Relaxed crystal structures

GdPdP (P63/mmc), relaxed in r2SCAN:
{"group": "P6_3/mmc", "cell": {"a": 4.165, "c": 7.668}, "sites": [["Gd", "2a", 0, 0, 0], ["Pd", "2c", "1/3", "2/3", 0.25], ["P", "2d", "1/3", "2/3", 0.75]]}

Gd2Tl (P63/mmc), relaxed in r2SCAN:
{"group": "P6_3/mmc", "cell": {"a": 5.457, "c": 6.758}, "sites": [["Gd", "2a", 0, 0, 0], ["Tl", "2c", "1/3", "2/3", 0.25], ["Gd", "2d", "1/3", "2/3", 0.75]]}

GdScTl (P63/mmc), relaxed in r2SCAN:
{"group": "P6_3/mmc", "cell": {"a": 5.294, "c": 6.515}, "sites": [["Sc", "2a", 0, 0, 0], ["Tl", "2c", "1/3", "2/3", 0.25], ["Gd", "2d", "1/3", "2/3", 0.75]]}

GdZrTl (P63/mmc), relaxed in PBE:
{"group": "P6_3/mmc", "cell": {"a": 5.325, "c": 6.402}, "sites": [["Zr", "2a", 0, 0, 0], ["Tl", "2c", "1/3", "2/3", 0.25], ["Gd", "2d", "1/3", "2/3", 0.75]]}

Gd2Pb (P63/mmc), relaxed in r2SCAN:
{"group": "P6_3/mmc", "cell": {"a": 5.506, "c": 6.677}, "sites": [["Gd", "2a", 0, 0, 0], ["Pb", "2c", "1/3", "2/3", 0.25], ["Gd", "2d", "1/3", "2/3", 0.75]]}

Gd2Pb (P63/mmc), relaxed in PBE:
{"group": "P6_3/mmc", "cell": {"a": 5.529, "c": 6.718}, "sites": [["Gd", "2a", 0, 0, 0], ["Pb", "2c", "1/3", "2/3", 0.25], ["Gd", "2d", "1/3", "2/3", 0.75]]}

Gd2Bi (P63/mmc), relaxed in PBE:
{"group": "P6_3/mmc", "cell": {"a": 5.584, "c": 6.653}, "sites": [["Gd", "2a", 0, 0, 0], ["Bi", "2c", "1/3", "2/3", 0.25], ["Gd", "2d", "1/3", "2/3", 0.75]]}

Gd2Sn (P63/mmc), relaxed in r2SCAN:
{"group": "P6_3/mmc", "cell": {"a": 5.444, "c": 6.622}, "sites": [["Gd", "2a", 0, 0, 0], ["Sn", "2c", "1/3", "2/3", 0.25], ["Gd", "2d", "1/3", "2/3", 0.75]]}

GdLuPb (P63/mmc), relaxed in r2SCAN:
{"group": "P6_3/mmc", "cell": {"a": 5.442, "c": 6.576}, "sites": [["Lu", "2a", 0, 0, 0], ["Pb", "2c", "1/3", "2/3", 0.25], ["Gd", "2d", "1/3", "2/3", 0.75]]}

CaGdBi (P63/mmc), relaxed in PBE:
{"group": "P6_3/mmc", "cell": {"a": 5.602, "c": 6.715}, "sites": [["Gd", "2a", 0, 0, 0], ["Bi", "2c", "1/3", "2/3", 0.25], ["Ca", "2d", "1/3", "2/3", 0.75]]}

LaGdPb (P63/mmc), relaxed in r2SCAN:
{"group": "P6_3/mmc", "cell": {"a": 5.693, "c": 6.831}, "sites": [["Gd", "2a", 0, 0, 0], ["Pb", "2c", "1/3", "2/3", 0.25], ["La", "2d", "1/3", "2/3", 0.75]]}

GdThTl (P63/mmc), relaxed in PBE:
{"group": "P6_3/mmc", "cell": {"a": 5.555, "c": 6.807}, "sites": [["Gd", "2a", 0, 0, 0], ["Tl", "2c", "1/3", "2/3", 0.25], ["Th", "2d", "1/3", "2/3", 0.75]]}

GdYPb (P63/mmc), relaxed in r2SCAN:
{"group": "P6_3/mmc", "cell": {"a": 5.494, "c": 6.623}, "sites": [["Gd", "2a", 0, 0, 0], ["Pb", "2c", "1/3", "2/3", 0.25], ["Y", "2d", "1/3", "2/3", 0.75]]}
